Relaxed surfaces of Se3Bi4As2 (P-3m1)

Miller indices refer to the conventional cell with roughly a = 4.2 Å, c = 16.1 Å. A slab's termination, or an adsorbate's site, needn't be the most stable one. Unless it was free, the lattice is the bulk crystal's, which may come from another functional.

A (0001) slab (2 As, 4 Bi and 3 Se atoms), relaxed in r2SCAN+D4:
9
Lattice="4.1763 0 0 -2.0881 3.6168 0 0 0 28.4444" pbc="T T F"
Se 2.088 1.206 7.233
Bi 0 0 8.751
As 0 2.411 10.718
Bi 2.088 1.206 12.288
Se 0 0 14.222
Bi 0 2.411 16.157
As 2.088 1.206 17.726
Bi 0 0 19.693
Se 0 2.411 21.212
